Relaxed structures: FeSi2

Films of FeSi2 with (110) faces were cut to different thicknesses. Each has the bulk's composition, and bare surfaces. The in-plane lattice was held at the bulk's, and all atoms relaxed.

The (110) surface of FeSi2 (Fm-3m), 3.8 Å film, relaxed in r2SCAN (VASP):
6
Lattice="3.7783 0 0 0 5.3434 0 0 0 14.8886" pbc="T T F"
Fe 1.889 2.672 6.412
Si 0 1.361 6.667
Si 0 3.983 6.667
Si 1.889 1.311 8.222
Si 1.889 4.032 8.222
Fe 0 0 8.477

The (110) surface of FeSi2 (Fm-3m), 3.8 Å film, relaxed in PBEsol (Quantum ESPRESSO):
6
Lattice="3.7748 0 0 0 5.3384 0 0 0 14.8886" pbc="T T F"
Fe 1.887 2.669 6.412
Si 0 1.356 6.659
Si 0 3.982 6.659
Si 1.887 1.313 8.23
Si 1.887 4.025 8.23
Fe 0 0 8.477

The (110) surface of FeSi2 (Fm-3m), 3.8 Å film, relaxed in TM (VASP):
6
Lattice="3.7702 0 0 0 5.3319 0 0 0 14.8886" pbc="T T F"
Fe 1.885 2.666 6.394
Si 0 1.344 6.66
Si 0 3.988 6.66
Si 1.885 1.322 8.228
Si 1.885 4.01 8.228
Fe 0 0 8.494

The (110) surface of FeSi2 (Fm-3m), 3.8 Å film, relaxed in LDA (SIESTA):
6
Lattice="3.7602 0 0 0 5.3177 0 0 0 14.8886" pbc="T T F"
Fe 1.88 2.659 6.413
Si 0 1.335 6.646
Si 0 3.983 6.646
Si 1.88 1.324 8.243
Si 1.88 3.994 8.243
Fe 0 0 8.476

The (110) surface of FeSi2 (Fm-3m), 5.7 Å film, relaxed in r2SCAN (VASP):
9
Lattice="3.7783 0 0 0 5.3434 0 0 0 16.7771" pbc="T T F"
Fe 1.889 2.672 6.446
Si 0 1.406 6.634
Si 0 3.937 6.634
Fe 0 0 8.389
Si 1.889 1.393 8.389
Si 1.889 3.95 8.389
Si 0 1.406 10.144
Si 0 3.937 10.144
Fe 1.889 2.672 10.331

The (110) surface of FeSi2 (Fm-3m), 5.7 Å film, relaxed in PBEsol (Quantum ESPRESSO):
9
Lattice="3.7748 0 0 0 5.3384 0 0 0 16.7771" pbc="T T F"
Fe 1.887 2.669 6.454
Si 0 1.401 6.624
Si 0 3.937 6.624
Fe 0 0 8.389
Si 1.887 1.388 8.389
Si 1.887 3.95 8.389
Si 0 1.401 10.153
Si 0 3.937 10.153
Fe 1.887 2.669 10.323

The (110) surface of FeSi2 (Fm-3m), 5.7 Å film, relaxed in TM (VASP):
9
Lattice="3.7702 0 0 0 5.3319 0 0 0 16.7771" pbc="T T F"
Fe 1.885 2.666 6.44
Si 0 1.397 6.63
Si 0 3.935 6.63
Fe 0 0 8.389
Si 1.885 1.393 8.389
Si 1.885 3.938 8.389
Si 0 1.397 10.147
Si 0 3.935 10.147
Fe 1.885 2.666 10.338

The (110) surface of FeSi2 (Fm-3m), 5.7 Å film, relaxed in LDA (SIESTA):
9
Lattice="3.7602 0 0 0 5.3177 0 0 0 16.7771" pbc="T T F"
Fe 1.88 2.659 6.461
Si 0 1.386 6.616
Si 0 3.931 6.616
Fe 0 0 8.389
Si 1.88 1.387 8.389
Si 1.88 3.931 8.389
Si 0 1.386 10.161
Si 0 3.931 10.161
Fe 1.88 2.659 10.316

The (110) surface of FeSi2 (Fm-3m), 7.6 Å film, relaxed in r2SCAN (VASP):
12
Lattice="3.7783 0 0 0 5.3434 0 0 0 18.6657" pbc="T T F"
Fe 1.889 2.672 6.332
Si 0 1.34 6.573
Si 0 4.003 6.573
Si 1.889 1.379 8.226
Si 1.889 3.965 8.226
Fe 0 0 8.481
Fe 1.889 2.672 10.184
Si 0 1.293 10.44
Si 0 4.05 10.44
Si 1.889 1.332 12.093
Si 1.889 4.012 12.093
Fe 0 0 12.334

The (110) surface of FeSi2 (Fm-3m), 7.6 Å film, relaxed in PBEsol (Quantum ESPRESSO):
12
Lattice="3.7748 0 0 0 5.3384 0 0 0 18.6657" pbc="T T F"
Fe 1.887 2.669 6.355
Si 0 1.345 6.577
Si 0 3.994 6.577
Si 1.887 1.371 8.252
Si 1.887 3.967 8.252
Fe 0 0 8.473
Fe 1.887 2.669 10.193
Si 0 1.298 10.414
Si 0 4.04 10.414
Si 1.887 1.324 12.088
Si 1.887 4.014 12.088
Fe 0 0 12.31

The (110) surface of FeSi2 (Fm-3m), 7.6 Å film, relaxed in TM (VASP):
12
Lattice="3.7702 0 0 0 5.3319 0 0 0 18.6657" pbc="T T F"
Fe 1.885 2.666 6.327
Si 0 1.332 6.575
Si 0 4 6.575
Si 1.885 1.376 8.232
Si 1.885 3.956 8.232
Fe 0 0 8.489
Fe 1.885 2.666 10.177
Si 0 1.29 10.434
Si 0 4.042 10.434
Si 1.885 1.334 12.09
Si 1.885 3.998 12.09
Fe 0 0 12.339

The (110) surface of FeSi2 (Fm-3m), 7.6 Å film, relaxed in LDA (SIESTA):
12
Lattice="3.7602 0 0 0 5.3177 0 0 0 18.6657" pbc="T T F"
Fe 1.88 2.659 6.371
Si 0 1.333 6.576
Si 0 3.985 6.576
Si 1.88 1.367 8.26
Si 1.88 3.951 8.26
Fe 0 0 8.475
Fe 1.88 2.659 10.19
Si 0 1.292 10.406
Si 0 4.026 10.406
Si 1.88 1.326 12.09
Si 1.88 3.992 12.09
Fe 0 0 12.295

The (110) surface of FeSi2 (Fm-3m), 9.4 Å film, relaxed in r2SCAN (VASP):
15
Lattice="3.7783 0 0 0 5.3434 0 0 0 20.5542" pbc="T T F"
Fe 1.889 2.672 6.422
Si 0 1.364 6.666
Si 0 3.979 6.666
Si 1.889 1.388 8.337
Si 1.889 3.955 8.337
Fe 0 0 8.519
Si 0 1.457 10.277
Fe 1.889 2.672 10.277
Si 0 3.886 10.277
Fe 0 0 12.035
Si 1.889 1.388 12.218
Si 1.889 3.955 12.218
Si 0 1.364 13.888
Si 0 3.979 13.888
Fe 1.889 2.672 14.133

The (110) surface of FeSi2 (Fm-3m), 9.4 Å film, relaxed in PBEsol (Quantum ESPRESSO):
15
Lattice="3.7748 0 0 0 5.3384 0 0 0 20.5542" pbc="T T F"
Fe 1.887 2.669 6.422
Si 0 1.368 6.64
Si 0 3.97 6.64
Si 1.887 1.377 8.335
Si 1.887 3.961 8.335
Fe 0 0 8.477
Si 0 1.416 10.277
Fe 1.887 2.669 10.277
Si 0 3.922 10.277
Fe 0 0 12.077
Si 1.887 1.377 12.219
Si 1.887 3.961 12.219
Si 0 1.368 13.914
Si 0 3.97 13.914
Fe 1.887 2.669 14.132

The (110) surface of FeSi2 (Fm-3m), 9.4 Å film, relaxed in TM (VASP):
15
Lattice="3.7702 0 0 0 5.3319 0 0 0 20.5542" pbc="T T F"
Fe 1.885 2.666 6.417
Si 0 1.356 6.668
Si 0 3.976 6.668
Si 1.885 1.385 8.34
Si 1.885 3.947 8.34
Fe 0 0 8.525
Si 0 1.449 10.277
Fe 1.885 2.666 10.277
Si 0 3.883 10.277
Fe 0 0 12.03
Si 1.885 1.385 12.214
Si 1.885 3.947 12.214
Si 0 1.356 13.886
Si 0 3.976 13.886
Fe 1.885 2.666 14.138

The (110) surface of FeSi2 (Fm-3m), 9.4 Å film, relaxed in LDA (SIESTA):
15
Lattice="3.7602 0 0 0 5.3177 0 0 0 20.5542" pbc="T T F"
Fe 1.88 2.659 6.438
Si 0 1.358 6.636
Si 0 3.959 6.636
Si 1.88 1.371 8.343
Si 1.88 3.947 8.343
Fe 0 0 8.471
Si 0 1.396 10.277
Fe 1.88 2.659 10.277
Si 0 3.922 10.277
Fe 0 0 12.084
Si 1.88 1.371 12.211
Si 1.88 3.947 12.211
Si 0 1.358 13.918
Si 0 3.959 13.918
Fe 1.88 2.659 14.116
